Relaxed point defects in B12Si2Mg (Imma)

Each is one defect in a periodic cell, named by the atoms that it adds and removes. Nearby atoms may have rearranged, and its site needn't be the most stable one. Unless it was free, the lattice is the bulk crystal's, which may come from another functional.

Mg in place of one B atom (B95Mg9Si16, charge +1), loosely relaxed in r2SCAN:
120
Lattice="6.2358 0 -8.3672 -6.2358 0 -8.3672 0 10.7572 0" pbc="T T T"
B -0.022 1.76 -16.468
B -0.022 3.627 -16.446
B -0.973 0.544 -15.384
B 0.957 0.535 -15.371
B -0.965 4.857 -15.356
B 0 6.361 -15.389
B 0.005 9.787 -15.414
B 0.929 4.838 -15.334
Mg -1.12 2.751 -14.392
Si -0.024 6.951 -13.52
Si -0.016 9.197 -13.546
B -1.697 9.942 -12.879
B 1.714 9.922 -12.877
B -1.705 6.216 -12.837
B 1.695 6.213 -12.836
Si 0.065 1.781 -12.517
B -1.68 0.836 -12.269
B 1.724 0.808 -12.267
B -1.718 4.577 -12.208
B 1.7 4.577 -12.202
B -3.097 7.168 -12.231
B 3.134 7.16 -12.226
B -3.085 8.988 -12.245
B 3.136 8.978 -12.238
Si -0.003 3.838 -11.587
B -3.085 0.962 -11.221
B 3.108 0.951 -11.216
B -3.125 4.432 -11.185
B 3.105 4.43 -11.183
Mg 0.946 8.074 -11.248
B -4.027 10.19 -11.163
B -2.125 10.188 -11.175
B 2.154 10.194 -11.163
B 4.063 10.168 -11.162
B -4.061 5.96 -11.142
B -2.168 5.969 -11.145
B 2.176 5.959 -11.133
B 4.072 5.968 -11.146
Mg -0.094 1.771 -10.109
B -0.892 10.165 -9.787
B 0.899 10.167 -9.781
B -0.009 4.39 -9.661
B -0.94 5.936 -9.728
B 0.946 5.953 -9.719
Mg -2.181 8.065 -9.704
Mg 4.054 8.064 -9.698
Si -3.072 1.587 -9.36
Si 3.08 1.58 -9.359
Si -3.11 3.819 -9.309
Si 3.118 3.821 -9.308
B -4.81 0.798 -8.693
B 4.807 0.793 -8.7
B -4.83 4.566 -8.658
B 4.812 4.575 -8.668
B -1.386 0.834 -8.552
B 1.355 0.84 -8.584
B -1.426 4.562 -8.631
B 1.402 4.562 -8.626
B 0.013 7.15 -8.637
B 0.023 8.957 -8.635
B -4.822 6.212 -8.052
B 4.815 6.222 -8.059
B -4.82 9.926 -8.084
B 4.822 9.924 -8.085
B -1.384 9.964 -8.075
B 1.38 9.973 -8.083
B -0.038 3.623 -7.962
B -1.416 6.2 -8.027
B 1.403 6.199 -8.023
B -0.048 1.803 -7.826
Si -3.136 6.95 -7.366
Si 3.088 6.962 -7.369
Si -3.134 9.196 -7.388
Si 3.094 9.203 -7.398
B -0.007 6.349 -6.992
B 0.006 9.782 -6.998
B -0.959 0.559 -6.889
B 0.939 0.553 -6.9
Mg 2.056 2.71 -6.945
B -0.971 4.818 -6.94
B 0.927 4.837 -6.932
Mg -4.241 2.688 -6.826
B -4.023 0.535 -5.591
B 4.023 0.556 -5.595
B -2.161 0.535 -5.547
B 2.155 0.558 -5.549
Mg -0.992 2.698 -5.49
B -4.089 4.817 -5.539
B -2.192 4.819 -5.54
B 2.152 4.813 -5.535
B 4.047 4.836 -5.547
B -3.119 6.344 -5.495
B 3.111 6.351 -5.499
B -3.083 9.777 -5.517
B 3.103 9.798 -5.524
Si -0.026 6.946 -5.133
Si -0.012 9.183 -5.135
B -3.119 1.756 -4.485
B 3.106 1.775 -4.498
B -3.146 3.609 -4.463
B 3.101 3.611 -4.475
B -1.71 6.204 -4.466
B 1.7 6.208 -4.469
B -1.693 9.915 -4.467
B 1.71 9.927 -4.473
B -1.696 0.81 -3.857
B 1.717 0.824 -3.865
B 1.697 4.561 -3.85
B -1.71 4.559 -3.844
Si 0.029 1.572 -3.215
Si 0.015 3.805 -3.187
Mg 0.962 8.076 -2.865
B -0.005 0.959 -1.358
B -0.94 5.96 -1.384
B 0.951 5.972 -1.373
B -0.936 10.17 -1.412
B 0.961 10.16 -1.403
B -0.009 4.431 -1.332
B 0.019 7.161 -0.308
B 0.022 8.973 -0.323

Mg in place of one B atom (B95Mg9Si16, charge +3), loosely relaxed in r2SCAN:
120
Lattice="6.2358 0 -8.3672 -6.2358 0 -8.3672 0 10.7572 0" pbc="T T T"
B 0.018 1.777 -16.435
B 0.039 3.611 -16.427
B -0.89 4.821 -15.358
B 0.061 6.344 -15.392
B 0.043 9.784 -15.396
B -0.904 0.571 -15.35
B 0.995 0.554 -15.333
B 1.006 4.818 -15.33
Mg -0.989 2.734 -14.166
Si 0.093 6.947 -13.532
Si 0.089 9.178 -13.534
B 1.778 6.201 -12.864
B 1.791 9.896 -12.89
B -1.622 6.2 -12.848
B -1.63 9.921 -12.848
B 1.834 0.759 -12.261
B 3.186 7.151 -12.251
B 3.188 8.958 -12.26
B -1.636 0.807 -12.216
B -1.646 4.544 -12.235
B 1.836 4.572 -12.233
B -3.057 7.151 -12.234
B -3.059 8.976 -12.237
Si 0.151 1.56 -11.93
Si 0.139 3.812 -11.696
Mg -0.857 8.077 -11.255
B -3.047 0.949 -11.197
B 3.196 0.93 -11.223
B -3.047 4.419 -11.207
B 3.207 4.428 -11.207
B -4.002 5.96 -11.16
B -2.102 5.95 -11.152
B 2.259 5.975 -11.169
B 4.15 5.951 -11.157
B 2.236 10.139 -11.186
B -4.005 10.167 -11.161
B 4.127 10.161 -11.16
B -2.103 10.172 -11.14
Mg -0.943 2.507 -9.885
B -0.891 5.983 -9.756
B 1.035 5.975 -9.762
B -0.838 10.147 -9.796
B 0.947 10.135 -9.83
B 0.098 4.497 -9.701
Mg -3.996 8.066 -9.705
Mg 2.29 8.094 -9.697
Si 3.095 1.565 -9.38
Si -3.103 1.52 -9.307
Si -3.09 3.828 -9.321
Si 3.203 3.813 -9.34
B -4.813 0.802 -8.654
B 4.829 0.801 -8.675
B 1.324 0.856 -8.694
B -4.784 4.563 -8.651
B -1.347 4.571 -8.682
B 1.493 4.566 -8.665
B 4.879 4.569 -8.675
B 0.054 7.16 -8.659
B -1.309 0.823 -8.565
B 0.056 8.951 -8.636
B -4.754 6.21 -8.054
B 4.88 6.213 -8.056
B -4.778 9.92 -8.063
B 4.87 9.928 -8.055
B -1.319 9.967 -8.088
B 1.438 9.968 -8.118
B 0.065 3.637 -7.979
B -1.348 6.202 -8.048
B 1.489 6.215 -8.049
B 0.03 1.812 -7.858
Si -3.033 6.958 -7.38
Si 3.198 6.966 -7.368
Si -3.037 9.198 -7.414
Si 3.179 9.218 -7.381
Mg 2.197 2.692 -7.002
B -0.885 4.81 -6.973
B 1.021 4.835 -6.96
B 0.061 6.343 -7.033
B 0.065 9.8 -7.022
B -0.888 0.559 -6.898
B 0.998 0.571 -6.931
Mg -4.036 2.69 -6.918
B -2.093 0.544 -5.559
B -3.976 0.551 -5.581
B 4.125 0.57 -5.563
B -3.988 4.801 -5.564
B -2.096 4.805 -5.574
B 2.236 4.8 -5.554
B 4.123 4.817 -5.571
B 2.244 0.575 -5.547
Mg -0.865 2.679 -5.472
B -3.039 6.332 -5.517
B 3.184 6.337 -5.506
B -3.022 9.78 -5.535
B 3.179 9.802 -5.511
Si 0.098 6.941 -5.163
Si 0.106 9.182 -5.147
B -3.039 1.755 -4.488
B 3.178 1.777 -4.473
B -3.038 3.594 -4.485
B 3.173 3.595 -4.484
B -1.624 6.2 -4.494
B 1.776 6.192 -4.486
B -1.621 9.909 -4.483
B 1.776 9.935 -4.48
B -1.621 0.804 -3.87
B 1.775 0.821 -3.856
B -1.614 4.55 -3.875
B 1.771 4.55 -3.861
Si 0.089 1.559 -3.195
Si 0.095 3.807 -3.188
Mg -0.863 8.058 -2.859
B -0.885 5.967 -1.378
B 1.007 5.952 -1.383
B -0.91 10.157 -1.38
B 0.98 10.178 -1.391
B 0.019 0.964 -1.335
B 0.054 4.423 -1.333
B 0.05 7.156 -0.3
B 0.038 8.972 -0.299

Mg in place of one B atom (B95Mg9Si16, charge -1), loosely relaxed in r2SCAN:
120
Lattice="6.2358 0 -8.3672 -6.2358 0 -8.3672 0 10.7572 0" pbc="T T T"
B 0.047 1.748 -16.458
B 0.052 3.628 -16.447
B -0.907 0.546 -15.381
B 1.021 0.536 -15.362
B -0.887 4.854 -15.357
B 0.061 6.359 -15.38
B 0.057 9.794 -15.399
B 1.003 4.832 -15.332
Mg -1.052 2.742 -14.405
Si 0.078 6.955 -13.504
Si 0.078 9.202 -13.527
B -1.643 9.95 -12.859
B 1.775 9.937 -12.867
B -1.64 6.22 -12.83
B 1.761 6.207 -12.839
Si 0.122 1.8 -12.496
B -1.627 0.848 -12.257
B 1.789 0.818 -12.252
B -1.645 4.571 -12.204
B 1.764 4.573 -12.195
B -3.066 7.171 -12.231
B 3.165 7.161 -12.233
B -3.063 8.998 -12.241
B 3.164 8.988 -12.239
Si 0.063 3.818 -11.565
B -3.042 0.978 -11.2
B 3.175 0.968 -11.202
B -3.062 4.436 -11.181
B 3.177 4.433 -11.182
B -4.007 5.98 -11.154
Mg -0.87 8.127 -11.154
B -3.986 10.182 -11.166
B 2.2 10.19 -11.16
B 4.107 10.189 -11.152
B -2.113 5.963 -11.135
B 2.232 5.975 -11.144
B 4.124 5.962 -11.144
B -2.085 10.214 -11.15
Mg 0.007 1.607 -10.142
B 0.981 10.205 -9.758
B 0.058 4.387 -9.66
B -0.886 5.944 -9.722
B 1 5.932 -9.727
Mg -3.966 8.087 -9.691
Mg 2.186 8.113 -9.651
B -0.881 10.185 -9.746
Si -3.039 1.573 -9.31
Si 3.183 1.57 -9.319
Si -3.051 3.812 -9.309
Si 3.199 3.81 -9.312
B -4.761 0.812 -8.687
B 4.877 0.797 -8.702
B -4.761 4.567 -8.658
B 4.878 4.583 -8.673
B 0.046 7.148 -8.652
B 0.04 8.988 -8.699
B -1.372 0.822 -8.604
B 1.473 0.83 -8.609
B -1.361 4.557 -8.644
B 1.474 4.551 -8.632
B -4.757 9.919 -8.065
B -1.357 9.948 -8.062
B 1.468 9.947 -8.068
B 4.875 9.921 -8.062
B 0.034 3.613 -7.987
B -4.759 6.214 -8.046
B -1.356 6.199 -8.032
B 1.472 6.205 -8.032
B 4.879 6.221 -8.047
B 0.031 1.775 -7.904
Si -3.039 6.953 -7.367
Si 3.193 6.956 -7.368
Si -3.026 9.189 -7.385
Si 3.183 9.198 -7.38
B -0.922 0.571 -6.952
Mg 2.099 2.65 -7.041
B -0.894 4.815 -6.956
B 0.053 6.347 -7.006
B 0.053 9.789 -7.023
B 1.019 0.558 -6.94
Mg -4.136 2.672 -6.889
B 1.003 4.832 -6.942
B -3.958 0.547 -5.578
B -2.093 0.544 -5.558
B 4.083 0.562 -5.585
Mg -0.883 2.658 -5.569
B 2.209 0.567 -5.547
B -4.014 4.806 -5.534
B -2.115 4.812 -5.546
B 2.226 4.807 -5.535
B 4.12 4.833 -5.54
B -3.064 6.337 -5.502
B 3.174 6.346 -5.5
B -3.038 9.783 -5.515
B 3.159 9.801 -5.515
Si 0.085 9.191 -5.155
Si 0.079 6.953 -5.144
B -3.042 1.762 -4.485
B 3.17 1.778 -4.491
B -3.068 3.608 -4.464
B 3.177 3.613 -4.47
B -1.643 6.209 -4.472
B 1.762 6.211 -4.474
B -1.635 9.923 -4.471
B 1.762 9.937 -4.475
B -1.634 0.82 -3.863
B 1.775 0.825 -3.858
B -1.64 4.558 -3.852
B 1.766 4.568 -3.847
Si 0.088 1.571 -3.204
Si 0.079 3.808 -3.19
Mg -0.887 8.084 -2.863
B -0.888 5.979 -1.37
B 1.001 5.965 -1.375
B -0.892 10.153 -1.386
B 1.005 10.171 -1.396
B 0.054 0.938 -1.347
B 0.055 4.438 -1.331
B 0.051 7.162 -0.296
B 0.049 8.975 -0.305

Mg in place of one B atom (B95Mg9Si16, charge +2, atomic moments summing to 0.5 μB), loosely relaxed in r2SCAN:
120
Lattice="6.2358 0 -8.3672 -6.2358 0 -8.3672 0 10.7572 0" pbc="T T T"
B 0.024 1.773 -16.443
B 0.045 3.615 -16.434
B -0.907 0.565 -15.36
B -0.89 4.832 -15.362
B 0.062 6.347 -15.394
B 0.047 9.788 -15.398
B 1.004 0.551 -15.341
B 1.008 4.822 -15.334
Mg -0.993 2.745 -14.226
Si 0.09 6.947 -13.531
Si 0.087 9.187 -13.538
B 1.777 6.208 -12.859
B -1.631 9.929 -12.854
B 1.788 9.903 -12.888
B -1.63 6.212 -12.849
B 1.824 0.768 -12.261
B 3.18 8.963 -12.251
B -1.634 0.818 -12.233
B -1.641 4.562 -12.236
B 1.815 4.58 -12.228
B -3.06 7.156 -12.236
B 3.181 7.152 -12.245
B -3.059 8.982 -12.237
Si 0.149 1.649 -12.139
Si 0.119 3.852 -11.667
Mg -0.862 8.079 -11.25
B 3.185 0.935 -11.218
B -3.038 0.951 -11.2
B -3.046 4.422 -11.204
B 3.194 4.425 -11.199
B 4.141 5.949 -11.153
B -4.001 5.963 -11.16
B -2.104 5.952 -11.151
B 2.252 5.971 -11.163
B -3.996 10.172 -11.161
B 2.218 10.151 -11.181
B 4.117 10.166 -11.153
B -2.091 10.183 -11.144
Mg -0.77 2.356 -9.925
B 1.025 5.959 -9.75
B 0.939 10.144 -9.816
B -0.834 10.152 -9.783
B 0.087 4.46 -9.699
B -0.886 5.969 -9.745
Mg -3.988 8.064 -9.706
Mg 2.267 8.088 -9.692
Si 3.096 1.571 -9.378
Si -3.077 1.54 -9.317
Si -3.058 3.813 -9.325
Si 3.195 3.805 -9.332
B -4.799 0.802 -8.663
B 4.831 0.797 -8.682
B 1.324 0.853 -8.677
B -4.77 4.558 -8.657
B -1.343 4.563 -8.67
B 1.49 4.563 -8.651
B 4.88 4.569 -8.678
B 0.052 7.152 -8.65
B 0.056 8.948 -8.628
B -1.322 0.81 -8.54
B -4.752 6.208 -8.056
B 4.88 6.213 -8.059
B -4.772 9.921 -8.065
B 4.872 9.929 -8.058
B -1.318 9.955 -8.078
B 1.438 9.967 -8.109
B 0.057 3.633 -7.97
B -1.349 6.197 -8.043
B 1.482 6.207 -8.043
B 0.029 1.804 -7.838
Si -3.03 6.952 -7.382
Si 3.194 6.964 -7.374
Si -3.035 9.198 -7.406
Si 3.179 9.217 -7.383
Mg 2.18 2.698 -6.995
B -0.886 4.812 -6.966
B 1.014 4.835 -6.951
B 0.059 6.345 -7.016
B 0.068 9.786 -7.004
B -0.885 0.551 -6.885
B 1.001 0.565 -6.924
Mg -4.051 2.693 -6.91
B -3.964 0.545 -5.582
B -2.089 0.537 -5.551
B 4.11 0.566 -5.572
B -3.992 4.806 -5.558
B -2.102 4.808 -5.566
B 4.121 4.826 -5.568
B 2.237 0.57 -5.548
Mg -0.878 2.683 -5.474
B 2.234 4.803 -5.549
B -3.044 6.339 -5.515
B 3.178 6.344 -5.509
B -3.022 9.777 -5.528
B 3.175 9.8 -5.513
Si 0.091 6.935 -5.155
Si 0.099 9.188 -5.14
B -3.041 1.752 -4.487
B 3.178 1.776 -4.482
B -3.05 3.598 -4.478
B 3.179 3.602 -4.482
B -1.628 6.201 -4.485
B 1.771 6.196 -4.483
B -1.625 9.907 -4.47
B 1.773 9.935 -4.476
B -1.625 0.804 -3.862
B 1.777 0.823 -3.855
B -1.624 4.55 -3.867
B 1.773 4.554 -3.858
Si 0.089 1.562 -3.199
Si 0.093 3.805 -3.19
Mg -0.87 8.058 -2.868
B -0.883 5.967 -1.38
B 1.008 5.951 -1.384
B -0.906 10.156 -1.382
B 0.987 10.177 -1.394
B 0.026 0.962 -1.34
B 0.058 4.424 -1.336
B 0.052 7.155 -0.304
B 0.041 8.973 -0.302

Si in place of one Mg atom (B96Mg7Si17, charge -2), loosely relaxed in r2SCAN:
120
Lattice="6.2358 0 -8.3672 -6.2358 0 -8.3672 0 10.7572 0" pbc="T T T"
B 0.001 1.732 -16.475
B 0 3.649 -16.486
B 0.002 6.342 -15.412
B 0.003 9.79 -15.409
B -0.994 0.563 -15.344
B 0.999 0.562 -15.341
B -0.993 4.806 -15.347
B 0.998 4.808 -15.345
Si -0.02 2.707 -14.468
Si 0.003 6.945 -13.556
Si 0.003 9.188 -13.544
B -1.704 6.215 -12.861
B 1.712 6.214 -12.865
B -1.704 9.914 -12.855
B 1.712 9.915 -12.859
B -3.127 7.164 -12.258
B 3.134 7.164 -12.261
B -3.127 8.962 -12.253
B 3.134 8.963 -12.257
B -1.7 0.806 -12.229
B 1.706 0.806 -12.232
B -1.7 4.562 -12.233
B 1.707 4.562 -12.236
Si 0.003 1.564 -11.598
Si 0.007 3.806 -11.599
B -3.121 0.93 -11.208
B 3.127 0.931 -11.209
B -3.121 4.436 -11.213
B 3.128 4.436 -11.214
B -4.071 5.985 -11.177
B -2.162 5.983 -11.172
B 2.171 5.984 -11.176
B 4.079 5.984 -11.177
B -4.074 10.14 -11.169
B -2.163 10.144 -11.168
B 2.171 10.143 -11.172
B 4.081 10.142 -11.169
Mg -0.018 8.065 -11.073
Mg -3.181 8.059 -9.829
Mg 3.147 8.06 -9.831
B 0.004 0.929 -9.728
B 0.004 4.446 -9.731
B -0.951 5.986 -9.743
B 0.956 5.988 -9.742
B -0.952 10.144 -9.741
B 0.958 10.142 -9.739
Si -3.097 1.562 -9.353
Si 3.102 1.562 -9.354
Si -3.1 3.813 -9.345
Si 3.105 3.816 -9.347
B -4.803 0.799 -8.687
B -1.405 0.812 -8.688
B 1.413 0.812 -8.685
B 4.809 0.798 -8.69
B -4.803 4.584 -8.694
B -1.406 4.563 -8.69
B 1.413 4.564 -8.687
B 4.808 4.585 -8.697
B 0.003 7.162 -8.644
B 0.003 8.967 -8.642
B 0.004 1.771 -8.101
B 0.004 3.604 -8.101
B -4.818 6.234 -8.061
B -1.414 6.205 -8.056
B 1.42 6.206 -8.055
B 4.822 6.234 -8.063
B -4.816 9.899 -8.06
B -1.414 9.923 -8.053
B 1.421 9.923 -8.051
B 4.823 9.9 -8.061
Si -3.109 6.944 -7.368
Si 3.116 6.942 -7.369
Si -3.11 9.185 -7.361
Si 3.119 9.189 -7.362
B -0.952 0.586 -6.992
B 0.964 0.585 -6.988
B -0.95 4.788 -6.995
B 0.961 4.789 -6.991
B 0.004 6.32 -7.037
B 0.004 9.811 -7.036
Mg -3.71 2.683 -6.837
Mg 3.68 2.684 -6.829
Mg -0.071 2.689 -5.742
B -4.045 0.539 -5.556
B 4.051 0.54 -5.553
B -2.148 0.583 -5.559
B 2.154 0.581 -5.56
B -4.043 4.835 -5.561
B -2.148 4.788 -5.564
B 2.154 4.791 -5.566
B 4.048 4.836 -5.558
B -3.098 6.343 -5.505
B 3.106 6.344 -5.503
B -3.098 9.787 -5.502
B 3.105 9.786 -5.499
Si 0.003 6.947 -5.187
Si 0.003 9.189 -5.181
B -3.119 1.764 -4.465
B 3.125 1.764 -4.463
B -3.12 3.604 -4.468
B 3.126 3.604 -4.466
B -1.689 6.211 -4.49
B 1.697 6.212 -4.49
B -1.688 9.918 -4.486
B 1.696 9.917 -4.486
B -1.695 0.815 -3.868
B 1.702 0.814 -3.868
B -1.697 4.552 -3.872
B 1.705 4.553 -3.872
Si 0.006 1.559 -3.198
Si 0.006 3.808 -3.193
Mg 0.001 8.082 -2.745
B -0.966 6.005 -1.383
B 0.97 6.006 -1.382
B -0.962 10.137 -1.381
B 0.968 10.136 -1.379
B 0.003 0.94 -1.337
B 0.002 4.445 -1.343
B 0.002 7.17 -0.314
B 0.004 8.967 -0.313

Si in place of one B atom (B95Mg8Si17, charge +1), loosely relaxed in r2SCAN:
120
Lattice="6.2358 0 -8.3672 -6.2358 0 -8.3672 0 10.7572 0" pbc="T T T"
B -0.051 1.767 -16.438
B -0.048 3.61 -16.432
B -1.021 0.565 -15.351
B 0.891 0.572 -15.365
B 0.89 4.818 -15.353
B -0.06 6.338 -15.386
B -0.066 9.8 -15.398
B -1.003 4.81 -15.333
Mg 0.962 2.744 -14.124
Si -0.084 6.944 -13.527
Si -0.09 9.191 -13.536
B -1.763 6.2 -12.851
B -1.782 9.925 -12.875
B 1.64 9.926 -12.875
B 1.644 6.213 -12.849
B -1.819 0.792 -12.263
B 1.658 0.807 -12.277
B -3.178 8.974 -12.25
B 3.069 8.979 -12.256
B -1.77 4.563 -12.214
B 1.649 4.563 -12.228
B -3.17 7.153 -12.243
B 3.075 7.158 -12.246
Si -0.107 1.661 -12.039
Si -0.069 3.857 -11.563
Mg 0.895 8.04 -11.253
B -3.192 0.948 -11.208
B 3.051 0.952 -11.217
B -3.178 4.426 -11.195
B 3.064 4.429 -11.2
B -2.23 5.961 -11.158
B 4.013 5.967 -11.16
B -4.132 10.176 -11.16
B -2.243 10.163 -11.176
B 2.115 10.175 -11.173
B 4.001 10.169 -11.174
B -4.125 5.954 -11.149
B 2.12 5.953 -11.149
Si -0.049 1.176 -9.897
B -1.04 10.134 -9.761
B -0.057 4.406 -9.679
B -1.003 5.937 -9.742
B 0.888 5.956 -9.731
Mg -2.266 8.021 -9.683
Mg 4.005 8.057 -9.672
B 0.919 10.115 -9.746
Si -3.229 1.585 -9.351
Si 3.064 1.584 -9.363
Si -3.2 3.817 -9.327
Si 3.04 3.819 -9.333
B -4.893 0.806 -8.69
B 4.761 0.82 -8.681
B -1.477 4.549 -8.653
B -4.88 4.57 -8.672
B 1.357 4.557 -8.658
B 4.76 4.555 -8.662
B -0.05 7.145 -8.66
B -0.053 8.973 -8.677
B -1.543 0.825 -8.629
B 1.42 0.821 -8.621
B -4.887 9.929 -8.056
B -1.486 9.925 -8.062
B 1.353 9.928 -8.05
B 4.75 9.928 -8.062
B -0.046 3.621 -8.02
B -4.882 6.206 -8.045
B -1.477 6.2 -8.046
B 1.354 6.196 -8.039
B 4.757 6.202 -8.048
B -0.045 1.798 -7.948
Si -3.197 6.944 -7.374
Si 3.037 6.937 -7.374
Si -3.204 9.178 -7.385
Si 3.034 9.177 -7.38
B -1.016 0.571 -6.959
B 0.892 0.579 -6.961
Mg -2.212 2.711 -7.014
Mg 4.012 2.695 -7.032
B -1.003 4.817 -6.957
B 0.894 4.802 -6.966
B -0.056 6.337 -7.016
B -0.063 9.797 -7.029
B -4.102 0.562 -5.597
B -2.225 0.577 -5.559
B 2.091 0.558 -5.567
B 3.964 0.568 -5.581
B -4.119 4.823 -5.56
B 2.112 4.81 -5.557
Mg 0.898 2.708 -5.459
B -2.223 4.798 -5.544
B 4.009 4.79 -5.545
B -3.17 6.338 -5.51
B 3.061 6.331 -5.508
B -3.167 9.797 -5.53
B 3.036 9.79 -5.525
Si -0.08 6.948 -5.158
Si -0.089 9.186 -5.166
B -3.169 1.773 -4.495
B 3.045 1.766 -4.486
B -3.169 3.605 -4.475
B 3.066 3.602 -4.468
B -1.759 6.201 -4.484
B 1.641 6.205 -4.48
B -1.765 9.934 -4.496
B 1.626 9.924 -4.488
B -1.771 0.818 -3.87
B 1.624 0.816 -3.871
B -1.76 4.56 -3.854
B 1.638 4.554 -3.858
Si -0.092 1.563 -3.202
Si -0.082 3.808 -3.181
Mg 0.876 8.06 -2.868
B -1.003 5.95 -1.378
B 0.885 5.97 -1.367
B -1.012 10.178 -1.393
B 0.879 10.158 -1.38
B -0.062 0.945 -1.344
B -0.055 4.427 -1.328
B -0.052 7.154 -0.29
B -0.056 8.976 -0.297

B in place of one Mg atom (B97Mg7Si16, charge +1), loosely relaxed in r2SCAN:
120
Lattice="6.2358 0 -8.3672 -6.2358 0 -8.3672 0 10.7572 0" pbc="T T T"
B 0.045 1.765 -16.463
B 0.044 3.607 -16.457
B -0.889 0.574 -15.372
B 0.99 0.562 -15.367
B -0.888 4.798 -15.365
B 0.985 4.812 -15.36
B 0.037 6.333 -15.41
B 0.04 9.795 -15.415
Si 0.074 6.936 -13.545
Si 0.077 9.191 -13.548
B -1.626 6.173 -12.868
B 1.757 6.192 -12.888
B 1.758 9.936 -12.891
B -1.623 9.956 -12.877
B 1.777 0.814 -12.288
B 1.77 4.554 -12.282
B 3.154 7.149 -12.273
B 3.155 8.98 -12.274
B -1.676 0.854 -12.243
B -1.535 2.677 -12.154
B -1.681 4.509 -12.222
B -3.045 7.135 -12.246
B -3.043 8.996 -12.247
Si 0.113 1.548 -11.538
Si 0.11 3.818 -11.522
B -3.096 0.932 -11.179
B 3.174 0.96 -11.238
B -3.109 4.445 -11.164
B 3.169 4.41 -11.233
B 4.104 5.944 -11.179
B -4.032 5.98 -11.176
B 2.21 5.953 -11.191
Mg -0.859 8.063 -11.186
B -4.027 10.153 -11.182
B 2.215 10.176 -11.195
B 4.105 10.183 -11.185
B -2.121 5.936 -11.138
B -2.119 10.193 -11.148
B 0.987 5.941 -9.761
B 0.992 10.183 -9.766
B 0.033 0.94 -9.686
B 0.032 4.428 -9.68
B -0.909 5.958 -9.742
Mg -4.039 8.062 -9.653
Mg 2.215 8.061 -9.676
B -0.909 10.168 -9.749
Si 3.141 1.566 -9.376
Si 3.139 3.806 -9.368
Si -3.057 1.562 -9.323
Si -3.058 3.812 -9.311
B -4.781 0.813 -8.7
B -1.367 0.816 -8.68
B 1.463 0.829 -8.682
B 4.855 0.811 -8.705
B 1.46 4.544 -8.674
B -4.782 4.559 -8.689
B -1.368 4.556 -8.671
B 4.855 4.559 -8.697
B 0.031 7.151 -8.676
B 0.031 8.974 -8.677
B 0.054 1.781 -8.072
B 0.053 3.591 -8.067
B -4.779 6.2 -8.068
B -1.365 6.196 -8.056
B 1.465 6.195 -8.067
B 4.861 6.194 -8.067
B -4.776 9.927 -8.072
B -1.366 9.93 -8.06
B 1.467 9.929 -8.069
B 4.865 9.929 -8.068
Si -3.051 6.937 -7.398
Si 3.187 6.936 -7.383
Si -3.05 9.187 -7.399
Si 3.187 9.18 -7.384
Mg 4.068 2.683 -7.102
B -0.888 0.582 -7
B 1.021 0.592 -6.987
B -0.886 4.791 -6.994
B 1.016 4.782 -6.98
B 0.053 6.324 -7.042
B 0.055 9.806 -7.047
Mg -4.105 2.688 -6.929
Mg -0.639 2.686 -5.674
B -4.009 0.577 -5.599
B -2.107 0.58 -5.595
B 2.207 0.585 -5.605
B 4.114 0.581 -5.605
B -4.013 4.791 -5.593
B -2.108 4.787 -5.59
B 2.2 4.782 -5.595
B 4.115 4.783 -5.596
B -3.063 6.322 -5.54
B 3.173 6.308 -5.517
B -3.061 9.803 -5.545
B 3.177 9.818 -5.527
Si 0.082 6.941 -5.182
Si 0.085 9.191 -5.181
B -3.065 1.778 -4.518
B 3.178 1.755 -4.484
B -3.068 3.589 -4.512
B 3.178 3.611 -4.474
B -1.649 6.194 -4.507
B 1.764 6.184 -4.501
B -1.649 9.933 -4.511
B 1.767 9.947 -4.505
B -1.646 0.824 -3.905
B 1.753 0.828 -3.874
B -1.65 4.542 -3.896
B 1.746 4.54 -3.865
Si 0.061 1.563 -3.218
Si 0.056 3.804 -3.209
Mg -0.904 8.062 -2.894
B 0.038 0.945 -1.359
B 0.036 4.424 -1.353
B -0.916 5.963 -1.396
B 0.973 5.954 -1.4
B -0.916 10.161 -1.402
B 0.978 10.172 -1.406
B 0.021 7.149 -0.315
B 0.023 8.974 -0.315
